Relaxed structures: Fm-3m Th(111) on I-42d MgGeAs2(100)

6 cells of Th(111) on 1 of MgGeAs2(100), with [1-21] along [010]; the film is strained by +3.9% and −3.4% in the plane and +0.5% along its normal. The learned potential PET-MAD placed the film on the substrate, for up to three pairs of terminations. DFT then relaxed up to 6 Å on each side of the interface, with the rest of the substrate held and the rest of the film rigid, and the same atoms of each slab alone.

The interface (As32Ge16Mg16Th24), relaxed in r2SCAN+rVV10:
88
Lattice="5.9442 0 0 0 11.0707 0 0 0 48" pbc="T T F"
Ge 5.195 6.564 7.222
As 1.996 1.575 8.75
As 5.16 4.82 8.822
As 0.971 6.608 8.992
As 4.222 9.341 9.003
Mg 0.305 10.849 9.013
Ge 2.981 0.026 10.332
Mg 0.186 2.727 10.291
Mg 3.047 5.483 10.319
Ge 5.836 8.231 10.514
As 1.452 9.689 11.711
As 4.361 1.4 11.844
As 1.506 4.16 12.022
As 4.523 6.864 11.979
Mg 0 0 13.38
Ge 2.972 2.768 13.38
Ge 0 5.535 13.38
Mg 2.972 8.303 13.38
As 4.458 4.152 14.72
As 1.633 1.384 14.866
As 1.339 6.919 14.866
As 4.458 9.687 15.013
Ge 2.972 0 16.353
Mg 0 2.768 16.353
Mg 2.972 5.535 16.353
Ge 0 8.303 16.353
As 1.486 9.687 17.692
As 4.311 1.384 17.839
As 4.605 6.919 17.839
As 1.486 4.152 17.985
Mg 0 0 19.325
Ge 2.972 2.768 19.325
Ge 0 5.535 19.325
Mg 2.972 8.303 19.325
As 4.458 4.152 20.664
As 1.633 1.384 20.811
As 1.339 6.919 20.811
As 4.458 9.687 20.957
Ge 2.972 0 22.297
Mg 0 2.768 22.297
Mg 2.972 5.535 22.297
Ge 0 8.303 22.297
As 1.486 9.687 23.636
As 4.311 1.384 23.783
As 4.605 6.919 23.783
As 1.486 4.152 23.93
Mg 0 0 25.269
Ge 2.972 2.768 25.269
Ge 0 5.535 25.269
Mg 2.972 8.303 25.269
As 4.494 4.124 26.6
As 1.647 1.441 26.783
As 4.321 9.786 26.777
As 1.231 6.987 26.868
Ge 3.273 0.319 28.267
Mg 0.235 2.996 28.291
Mg 2.985 5.279 28.322
Ge 5.6 8.481 28.274
Mg 1.622 7.486 29.645
As 5.088 1.143 29.76
Ge 2.738 3.064 30.009
As 0.807 4.89 30.035
As 4.181 7.045 30.023
As 2.359 10.127 30.137
Th 5.599 9.758 31.212
Th 5.828 2.951 32.008
Th 2.87 1.057 32.206
Th 2.945 4.897 32.3
Th 5.894 6.529 32.41
Th 2.788 8.378 32.477
Th 0.636 0.907 34.902
Th 3.662 2.799 35.132
Th 3.717 10.241 35.09
Th 0.673 4.604 35.175
Th 0.649 8.462 35.193
Th 3.613 6.521 35.266
Th 4.62 0.991 37.987
Th 1.648 2.836 37.987
Th 4.62 4.681 37.987
Th 1.648 6.526 37.987
Th 4.62 8.371 37.987
Th 1.648 10.216 37.987
Th 1.9 1 40.769
Th 4.872 2.845 40.769
Th 1.9 4.691 40.769
Th 4.872 6.536 40.769
Th 1.9 8.381 40.769
Th 4.872 10.226 40.769

The strained slab of Fm-3m Th(111) alone (Th24), relaxed in r2SCAN+rVV10:
24
Lattice="5.9442 0 0 0 11.0707 0 0 0 21.6" pbc="T T F"
Th 1.737 1.091 6.537
Th 4.709 2.94 6.536
Th 1.737 4.785 6.536
Th 4.709 6.625 6.533
Th 1.738 8.467 6.535
Th 4.71 10.312 6.537
Th 5.584 1.091 9.353
Th 2.612 2.938 9.354
Th 5.583 4.783 9.355
Th 2.612 6.627 9.356
Th 5.583 8.472 9.355
Th 2.611 10.317 9.354
Th 3.482 1.089 12.211
Th 0.51 2.934 12.211
Th 3.482 4.779 12.211
Th 0.51 6.624 12.211
Th 3.482 8.469 12.211
Th 0.51 10.315 12.211
Th 0.761 1.099 14.993
Th 3.733 2.944 14.993
Th 0.761 4.789 14.993
Th 3.733 6.634 14.993
Th 0.761 8.479 14.993
Th 3.733 10.324 14.993

The interface (As32Ge16Mg16Th24), relaxed in r2SCAN+rVV10:
88
Lattice="5.9442 0 0 0 11.0707 0 0 0 48" pbc="T T F"
As 1.132 0.445 7.171
As 5.215 9.897 7.384
Ge 0.494 8.209 8.76
Ge 3.019 10.814 8.755
Mg 0.389 2.212 8.934
Mg 2.403 6.348 9.146
As 4.199 1.449 10.091
As 4.728 6.975 10.086
As 1.48 4.18 10.297
As 1.678 9.609 10.377
Mg 5.89 0.035 11.666
Ge 2.978 2.789 11.691
Ge 5.895 5.535 11.671
Mg 3.146 8.166 11.818
As 4.458 4.152 13.042
As 1.633 1.384 13.188
As 1.339 6.919 13.188
As 4.458 9.687 13.335
Ge 2.972 0 14.674
Mg 0 2.768 14.674
Mg 2.972 5.535 14.674
Ge 0 8.303 14.674
As 1.486 9.687 16.014
As 4.311 1.384 16.161
As 4.605 6.919 16.161
As 1.486 4.152 16.307
Mg 0 0 17.647
Ge 2.972 2.768 17.647
Ge 0 5.535 17.647
Mg 2.972 8.303 17.647
As 4.458 4.152 18.986
As 1.633 1.384 19.133
As 1.339 6.919 19.133
As 4.458 9.687 19.279
Ge 2.972 0 20.619
Mg 0 2.768 20.619
Mg 2.972 5.535 20.619
Ge 0 8.303 20.619
As 1.486 9.687 21.958
As 4.311 1.384 22.105
As 4.605 6.919 22.105
As 1.486 4.152 22.252
Mg 0 0 23.591
Ge 2.972 2.768 23.591
Ge 0 5.535 23.591
Mg 2.972 8.303 23.591
As 4.458 4.152 24.93
As 1.633 1.384 25.077
As 1.339 6.919 25.077
As 4.458 9.687 25.224
Ge 0.018 8.314 26.533
Mg 5.77 2.634 26.606
Mg 3.084 5.642 26.564
Ge 2.928 11.029 26.561
As 1.524 4.096 27.9
As 1.431 9.715 27.946
As 4.689 7.038 28.079
As 4.007 1.295 28.283
Ge 0.258 5.568 29.333
Mg 0.293 0.56 29.395
Mg 3.468 8.88 29.453
Ge 2.294 2.636 29.686
As 4.856 3.501 30.337
As 2.201 6.754 30.542
Th 3.497 0.574 31.698
Th 0.581 9.408 31.974
Th 0.43 2.122 32.374
Th 0.089 5.796 32.352
Th 3.083 4.309 32.464
Th 3.441 8.074 32.707
Th 1.312 0.397 35.032
Th 4.286 9.909 35.128
Th 4.191 2.302 35.182
Th 1.153 7.877 35.246
Th 1.182 4.114 35.342
Th 4.153 6.04 35.442
Th 5.097 0.485 38.123
Th 2.125 2.331 38.123
Th 5.097 4.176 38.123
Th 2.125 6.021 38.123
Th 5.097 7.866 38.123
Th 2.125 9.711 38.123
Th 2.377 0.495 40.905
Th 5.349 2.34 40.905
Th 2.377 4.185 40.905
Th 5.349 6.03 40.905
Th 2.377 7.875 40.905
Th 5.349 9.721 40.905
